Relaxed structures from a DFT study of one Xe atom in porous organosilicate glass (SiCOH) with two methyl groups to three Si (modelled as Si27C18O45H54)

They can include metastable forms, forms that only their symmetry keeps from distorting, and reference structures, such as a clean host or a free molecule. Many lattices were held, and may come from another functional. Learned potentials proposed many of the starting structures, and made any amorphous part.

A cell of the film with one added Xe (18 C, 54 H, 45 O, 27 Si and 1 Xe atoms), relaxed in r2SCAN+rVV10:
145
Lattice="13.3844 -0.1208 0.0651 -0.1024 13.5384 -0.6705 0.1121 -0.6492 11.4552" pbc="T T T"
H 11.73 6.785 -0.271
H 0.503 6.891 0.24
C 0.904 7.907 0.164
C 7.507 11.998 0.24
O 10.341 12.19 0.202
O 6.034 4.781 0.331
H 11.533 5.118 0.318
H 2.727 0.25 0.362
H 0.116 8.616 0.435
H 1.845 12.396 0.438
Si 8.507 2.037 0.53
H 7.483 10.927 0.466
Si 11.798 11.544 0.508
H 6.596 12.45 0.645
C 2.613 13.159 0.588
H 3.584 12.659 0.65
O 12.237 1.346 0.782
O 5.094 1.598 0.89
H 1.713 7.99 0.891
Si 9.014 12.771 0.958
O 7.867 3.203 1.45
O 11.677 10.194 1.379
O 12.681 12.628 1.351
O 9.097 0.856 1.457
H 1.74 10.465 1.505
Si 6.671 4.288 1.747
H 8.128 6.211 2.099
Si 12.748 0.719 2.178
H 2.813 9.242 2.192
H 10.948 7.383 2.435
C 2.271 10.166 2.413
O 0.85 1.371 2.462
Si 4.983 1.994 2.465
H 9.517 8.421 2.516
O 9.115 12.417 2.536
O 5.505 3.534 2.616
H 3.011 10.942 2.633
Si 2.311 0.685 2.702
C 7.343 5.715 2.679
O 3.417 1.871 2.889
H 6.56 6.449 2.89
Si 11.548 9.709 2.936
C 10.486 8.21 2.984
H 7.068 0.894 3.186
O 11.72 1.159 3.341
H 5.666 -0.152 3.495
C 6.023 0.884 3.51
O 13.03 9.37 3.493
H 7.779 5.394 3.629
O 10.897 10.921 3.806
Si 1.139 9.955 3.856
H 1.98 5.36 3.981
H 10.299 7.877 4.009
Si 9.741 12.052 3.992
O 2.235 -0.146 4.108
H 4.715 8.324 4.13
H 6.001 1.23 4.548
H 3.456 4.528 4.486
H 4.633 10.021 4.628
Si 1.118 12.948 4.624
H 7.933 10.559 4.728
O 1.043 11.343 4.696
H 1.874 3.787 4.769
C 2.419 4.736 4.768
Si 11.804 0.788 4.934
O 1.729 8.821 4.861
C 4.59 8.989 4.99
O 13.14 -0.113 5.106
C 8.415 11.463 5.117
H 7.643 12.23 5.234
O 10.522 -0.148 5.299
H 12.208 7.559 5.539
H 12.648 2.97 5.618
H 3.45 2.436 5.741
H 5.44 8.833 5.662
Si 3.005 8.608 5.852
C 11.877 2.283 5.987
H 10.93 2.829 6.021
H 4.259 11.967 6.003
H 4.478 1.057 6.124
H 8.819 11.236 6.109
O 3.014 7.063 6.319
Si 2.285 5.61 6.375
H 12.937 8.81 6.546
H 5.656 12.945 6.5
C 3.859 1.845 6.563
C 12.306 7.917 6.568
O 1.759 -0.064 6.711
O 0.711 5.807 6.742
C 4.976 12.146 6.811
H 11.312 8.198 6.931
H 5.568 11.234 6.941
H 12.153 2.013 7.011
H 4.496 2.497 7.168
O 2.834 9.551 7.156
H 11.798 12.086 7.189
H 9.725 0.779 7.417
Si 2.54 1.063 7.576
O 3.043 4.793 7.572
Si 13.032 6.606 7.631
H 11.31 10.443 7.636
C 11.562 11.429 8.035
O 1.445 2.142 8.111
H 8.333 1.53 8.225
O 11.816 5.652 8.174
H 7.544 3.898 8.281
C 9.254 0.962 8.387
O 0.848 10.723 8.395
Si 4.125 12.596 8.384
H 10.681 11.831 8.545
Si 2.343 10.136 8.575
H 8.968 -0.005 8.814
O 0.428 7.372 8.845
O 3.177 0.284 8.856
O 10.733 3.339 8.944
O 3.366 11.307 9.019
Si 3.28 4.964 9.167
Si 12.99 11.329 9.188
O 13.31 3.875 9.305
C 7.539 4.24 9.32
Si 11.81 4.503 9.323
H 7.652 5.33 9.307
Si 10.382 1.86 9.523
Si 1.14 2.97 9.471
O 4.824 4.752 9.555
O 2.813 6.433 9.618
O 0.091 12.93 9.609
O 11.789 1.055 9.688
O 2.324 8.994 9.72
H 8.417 3.828 9.819
Xe 9.511 8.359 9.759
O 2.434 3.811 9.938
Si 1.643 7.524 9.916
O 5.555 2.24 10.035
O 5.337 -0.431 10.126
Si 5.981 3.819 10.194
O 0.752 1.931 10.645
O 12.614 10.512 10.56
H 7.586 11.468 10.608
Si 12.961 0.704 10.742
Si 5.865 0.884 10.877
O 7.472 0.743 11.032
O 9.745 2.027 11.021
C 11.364 5.175 10.982
H 10.279 5.317 11.042

A cell of the film with one added Xe (18 C, 54 H, 45 O, 27 Si and 1 Xe atoms), relaxed in r2SCAN+rVV10:
145
Lattice="13.3844 -0.1208 0.0651 -0.1024 13.5384 -0.6705 0.1121 -0.6492 11.4552" pbc="T T T"
H 11.617 6.714 -0.165
C 7.542 11.893 0.085
O 10.371 12.087 0.112
H 2.688 0.276 0.249
O 6.262 4.736 0.304
H 11.272 5.043 0.339
C 0.643 8.09 0.253
H 7.53 10.811 0.253
H 1.787 12.441 0.336
Si 8.532 1.971 0.443
H 0.394 7.037 0.427
H 13.11 8.562 0.361
Si 11.841 11.509 0.481
H 6.618 12.311 0.499
H 3.528 12.679 0.549
C 2.566 13.194 0.481
O 12.18 1.314 0.691
O 5.1 1.519 0.818
Si 9.029 12.668 0.839
H 1.291 8.412 1.067
O 9.117 0.742 1.3
O 12.673 12.642 1.309
O 11.724 10.194 1.401
O 7.966 3.085 1.467
H 1.874 10.682 1.623
Si 6.799 4.198 1.742
Xe 3.419 6.228 1.982
Si 12.717 0.734 2.098
H 8.318 6.043 2.227
H 2.829 9.319 2.221
O 0.815 1.42 2.35
Si 4.978 1.945 2.382
O 9.109 12.352 2.427
O 5.575 3.455 2.539
H 11.272 7.341 2.532
H 9.747 8.238 2.507
C 2.377 10.274 2.504
Si 2.277 0.737 2.585
C 7.472 5.578 2.742
H 5.43 13.29 2.704
O 3.395 1.917 2.763
H 3.188 10.962 2.765
H 6.713 6.346 2.919
C 10.707 8.138 3.026
Si 11.62 9.732 2.966
H 6.983 0.761 3.194
O 11.702 1.183 3.267
C 5.919 0.774 3.454
O 13.113 9.559 3.558
H 7.825 5.217 3.713
O 10.833 10.884 3.802
Si 1.23 10.088 3.939
Si 9.697 12.043 3.912
O 2.211 -0.082 3.996
H 10.502 7.826 4.053
H 4.756 8.31 4.187
H 1.702 4.739 4.272
H 5.838 1.077 4.504
Si 1.141 13.071 4.568
H 3.316 4.178 4.725
H 7.831 10.629 4.67
H 4.699 9.987 4.751
O 1.19 11.476 4.792
Si 11.784 0.78 4.853
O 1.76 8.926 4.939
O 13.113 -0.139 5.014
C 8.335 11.531 5.033
C 2.307 4.362 5.103
C 4.631 8.944 5.071
H 7.588 12.327 5.109
O 10.49 -0.148 5.19
H 1.877 3.404 5.411
H 12.631 2.954 5.543
H 12.281 7.572 5.587
H 3.892 1.985 5.653
H 5.469 8.743 5.747
C 11.872 2.262 5.925
Si 3.026 8.547 5.885
H 4.049 11.92 5.945
H 10.924 2.803 5.984
H 8.717 11.329 6.039
O 2.983 6.954 6.143
H 5.483 12.898 6.302
Si 2.251 5.551 6.498
O 1.758 0.248 6.573
C 12.318 7.938 6.617
H 12.928 8.845 6.62
C 4.031 1.98 6.739
C 4.823 12.12 6.694
H 5.417 11.208 6.812
H 12.171 1.986 6.941
O 0.688 5.815 6.85
H 11.3 8.196 6.925
H 4.952 1.435 6.963
H 4.168 3.013 7.067
H 11.745 11.866 7.146
H 9.744 0.768 7.322
O 2.876 9.341 7.293
Si 2.585 1.198 7.584
Si 13.022 6.644 7.715
O 3.038 4.96 7.802
H 11.201 10.312 7.801
H 8.358 1.552 8.108
O 1.529 2.306 8.143
H 7.192 3.955 8.068
C 11.527 11.32 8.071
C 9.266 0.966 8.285
O 11.798 5.708 8.264
O 0.865 10.695 8.335
Si 4.067 12.597 8.308
Si 2.346 10.097 8.614
H 10.7 11.823 8.581
H 8.955 0.008 8.714
O 3.079 0.258 8.821
O 10.73 3.346 8.891
O 0.434 7.422 8.909
O 3.368 11.296 8.984
C 7.394 4.244 9.104
H 7.567 5.326 9.117
Si 13.005 11.272 9.162
Si 10.39 1.85 9.435
H 8.321 3.763 9.421
O 13.27 3.9 9.4
Si 11.765 4.515 9.366
Si 3.231 5.068 9.404
Si 1.131 3.025 9.539
O 0.069 12.897 9.543
O 11.803 1.048 9.585
O 4.768 4.842 9.806
O 2.745 6.513 9.911
O 2.264 9.072 9.865
O 5.33 -0.393 9.978
O 5.492 2.28 10.031
O 2.372 3.884 10.111
Si 1.557 7.615 10.071
Si 5.977 3.841 10.199
H 7.635 11.42 10.46
O 0.747 1.887 10.617
O 12.702 10.463 10.559
Si 12.944 0.673 10.666
Si 5.848 0.888 10.795
O 7.459 0.769 10.933
O 9.753 1.989 10.934
C 11.218 5.141 11.01
H 10.142 5.347 10.977

A cell of the film with one added Xe (18 C, 54 H, 45 O, 27 Si and 1 Xe atoms), relaxed in r2SCAN+rVV10:
145
Lattice="13.3844 -0.1208 0.0651 -0.1024 13.5384 -0.6705 0.1121 -0.6492 11.4552" pbc="T T T"
C 0.817 7.963 0.12
C 7.574 11.949 0.148
H 11.077 5.379 0.185
H 0.399 6.953 0.199
O 10.4 12.162 0.184
H 7.58 10.867 0.316
H 2.74 0.251 0.398
O 6.122 4.785 0.384
H 0.031 8.686 0.358
Si 8.525 2.015 0.518
Si 11.854 11.523 0.513
H 1.874 12.393 0.482
H 6.646 12.351 0.568
C 2.635 13.163 0.627
H 3.611 12.672 0.685
O 12.259 1.331 0.787
O 5.112 1.579 0.926
H 1.605 8.044 0.87
Si 9.052 12.731 0.912
O 12.729 12.617 1.348
O 9.126 0.813 1.409
O 11.727 10.186 1.399
O 7.914 3.159 1.484
H 1.742 10.454 1.514
Si 6.737 4.258 1.796
Si 12.771 0.705 2.182
H 8.201 6.17 2.183
H 2.823 9.228 2.182
H 11.017 7.391 2.344
C 2.291 10.155 2.411
O 0.865 1.373 2.484
Si 5.006 1.98 2.499
H 9.569 8.386 2.547
O 9.122 12.374 2.491
O 5.555 3.51 2.649
H 3.04 10.927 2.613
Si 2.329 0.695 2.735
Xe 12.725 4.657 2.795
C 7.425 5.657 2.759
O 3.435 1.883 2.917
H 6.645 6.383 3.006
C 10.56 8.169 2.963
Si 11.583 9.695 2.953
H 7.068 0.831 3.206
O 11.726 1.126 3.338
H 5.642 -0.177 3.535
C 6.026 0.85 3.541
O 13.064 9.402 3.539
H 7.875 5.306 3.693
O 10.872 10.88 3.812
Si 1.19 9.952 3.879
H 2.389 5.488 3.983
H 10.422 7.768 3.971
Si 9.718 12.02 3.962
O 2.251 -0.121 4.15
H 4.765 8.348 4.132
H 6.023 1.2 4.579
H 3.755 4.564 4.619
H 4.681 10.047 4.619
Si 1.121 12.936 4.642
H 2.119 3.891 4.673
H 7.881 10.552 4.677
O 1.147 11.331 4.741
C 2.702 4.81 4.785
Si 11.81 0.72 4.923
O 1.79 8.801 4.862
C 4.645 9.018 4.989
O 13.114 -0.237 5.052
C 8.365 11.453 5.067
H 7.6 12.23 5.163
O 10.499 -0.18 5.273
H 12.326 7.526 5.43
H 3.424 2.431 5.729
H 12.768 2.83 5.679
H 5.502 8.869 5.653
Si 3.066 8.64 5.865
C 11.947 2.184 6.011
H 11.035 2.788 6.033
H 4.222 12.005 6.01
H 8.748 11.23 6.068
H 4.436 1.053 6.151
Si 2.429 5.636 6.401
O 3.103 7.117 6.4
C 12.381 7.866 6.468
H 12.982 8.779 6.484
H 5.62 12.98 6.513
C 3.82 1.855 6.568
O 1.667 0 6.733
O 0.833 5.776 6.689
H 11.368 8.108 6.805
C 4.935 12.184 6.821
H 12.179 1.876 7.035
H 5.522 11.27 6.955
O 2.877 9.622 7.137
H 4.455 2.514 7.166
H 11.711 11.964 7.2
H 9.765 0.749 7.411
Si 13.105 6.557 7.535
Si 2.487 1.107 7.589
O 3.143 4.825 7.627
H 11.232 10.36 7.783
O 11.893 5.569 8.014
O 1.417 2.214 8.127
C 11.514 11.369 8.099
H 8.371 1.528 8.185
H 7.437 3.879 8.262
O 0.832 10.73 8.344
C 9.283 0.951 8.371
Si 4.083 12.638 8.394
Si 2.334 10.166 8.553
H 10.664 11.815 8.626
H 8.979 -0.006 8.807
O 0.438 7.337 8.78
O 3.128 0.321 8.865
O 10.747 3.333 8.921
O 3.325 11.35 9.036
Si 3.3 4.991 9.234
Si 12.991 11.311 9.189
C 7.509 4.229 9.296
Si 11.793 4.536 9.264
H 7.639 5.316 9.265
O 13.285 3.911 9.441
Si 10.4 1.858 9.511
Si 1.129 3.002 9.517
O 0.088 12.918 9.596
O 11.81 1.063 9.691
H 8.409 3.803 9.742
O 4.826 4.802 9.69
O 2.801 6.454 9.667
O 2.297 9.006 9.678
Si 1.613 7.54 9.889
O 2.433 3.834 9.97
O 5.301 -0.394 10.129
O 5.53 2.271 10.096
Si 5.994 3.838 10.255
H 7.657 11.477 10.524
H 10.147 5.707 10.602
O 12.683 10.483 10.573
Si 12.978 0.696 10.744
O 0.777 1.914 10.659
C 11.184 5.398 10.773
Si 5.856 0.898 10.901
O 7.467 0.753 11.026
O 9.749 2.024 11.003
H 11.765 6.292 11.012

A cell of the film (18 C, 54 H, 45 O and 27 Si atoms), relaxed in r2SCAN+rVV10:
144
Lattice="13.3844 -0.1208 0.0651 -0.1024 13.5384 -0.6705 0.1121 -0.6492 11.4552" pbc="T T T"
C 0.895 7.914 0.188
C 7.526 11.945 0.175
O 10.356 12.133 0.19
O 6.106 4.78 0.349
H 11.309 5.267 0.303
H 0.483 6.901 0.251
H 7.531 10.863 0.343
H 2.724 0.238 0.373
Si 8.509 2.003 0.51
H 0.116 8.627 0.473
Si 11.823 11.521 0.512
H 1.842 12.391 0.461
H 6.606 12.349 0.612
C 2.608 13.156 0.605
H 3.579 12.657 0.673
O 12.236 1.341 0.771
O 5.082 1.598 0.877
H 1.708 7.978 0.913
Si 9.017 12.721 0.919
O 12.685 12.628 1.343
O 9.106 0.802 1.405
O 11.723 10.18 1.4
O 7.887 3.149 1.467
H 1.752 10.464 1.533
Si 6.715 4.257 1.766
Si 12.743 0.718 2.17
H 8.229 6.127 2.178
H 2.83 9.245 2.217
C 2.293 10.171 2.437
O 0.842 1.377 2.461
Si 4.979 1.987 2.454
H 11.073 7.353 2.457
H 9.604 8.337 2.514
O 9.093 12.379 2.502
O 5.524 3.519 2.614
H 3.038 10.947 2.641
Si 2.304 0.698 2.707
C 7.411 5.651 2.729
O 3.411 1.886 2.879
H 6.649 6.409 2.932
C 10.573 8.164 2.996
Si 11.577 9.703 2.958
H 7.048 0.85 3.168
O 11.711 1.152 3.332
H 5.629 -0.178 3.464
C 6.001 0.853 3.49
O 13.057 9.426 3.552
H 7.809 5.302 3.686
O 10.858 10.89 3.804
Si 1.181 9.972 3.897
H 2.032 5.369 4.015
H 10.384 7.828 4.019
Si 9.705 12.028 3.966
O 2.232 -0.114 4.125
H 4.751 8.35 4.156
H 5.982 1.188 4.532
H 3.49 4.505 4.519
H 4.642 10.047 4.647
Si 1.11 12.959 4.629
H 7.887 10.55 4.703
H 1.891 3.798 4.798
C 2.458 4.734 4.801
O 1.141 11.355 4.753
Si 11.794 0.738 4.915
O 1.762 8.819 4.886
O 13.101 -0.215 5.046
C 4.617 9.017 5.014
C 8.366 11.457 5.085
H 7.595 12.228 5.183
O 10.488 -0.168 5.267
H 12.264 7.58 5.536
H 12.713 2.873 5.646
H 3.441 2.457 5.733
H 5.472 8.877 5.683
Si 3.039 8.611 5.876
C 11.922 2.205 6.003
H 4.177 11.989 5.989
H 4.433 1.056 6.126
H 10.994 2.781 6.051
H 8.76 11.243 6.084
O 3.072 7.063 6.329
Si 2.335 5.615 6.405
H 5.586 12.959 6.467
C 3.834 1.863 6.56
C 12.337 7.925 6.571
H 12.951 8.83 6.574
O 1.665 0.034 6.71
O 0.763 5.824 6.77
C 4.903 12.167 6.789
H 11.332 8.184 6.919
H 5.489 11.252 6.918
H 12.192 1.904 7.02
H 4.486 2.502 7.161
O 2.854 9.539 7.19
H 11.731 11.99 7.192
H 9.739 0.788 7.397
Si 2.495 1.121 7.578
O 3.086 4.808 7.613
Si 13.057 6.612 7.634
H 11.214 10.395 7.766
O 1.433 2.228 8.123
O 11.84 5.639 8.133
C 11.515 11.396 8.087
H 8.353 1.554 8.2
H 7.465 3.942 8.239
C 9.267 0.975 8.366
O 0.827 10.718 8.364
Si 4.074 12.628 8.37
Si 2.325 10.148 8.584
H 10.671 11.857 8.609
H 8.967 0.011 8.79
O 3.121 0.315 8.848
O 10.736 3.352 8.949
O 0.414 7.378 8.871
O 3.323 11.342 9.023
Si 3.286 4.994 9.213
Si 12.982 11.316 9.19
C 7.519 4.259 9.285
Si 11.79 4.537 9.327
H 7.652 5.346 9.291
O 13.288 3.912 9.411
Si 10.391 1.865 9.512
Si 1.131 3.008 9.512
O 4.82 4.793 9.639
O 2.81 6.47 9.633
O 0.083 12.922 9.597
O 11.802 1.068 9.677
H 8.411 3.818 9.732
O 2.293 9.025 9.749
Si 1.629 7.546 9.941
O 5.551 2.269 10.043
O 2.424 3.851 9.981
O 5.303 -0.397 10.092
Si 5.993 3.841 10.215
O 0.768 1.918 10.648
O 12.652 10.492 10.57
H 7.592 11.475 10.552
Si 12.967 0.701 10.733
Si 5.851 0.897 10.864
C 11.261 5.303 10.918
H 10.189 5.525 10.874
O 7.458 0.737 11.013
O 9.739 2.013 11.005
H 11.79 6.238 11.12
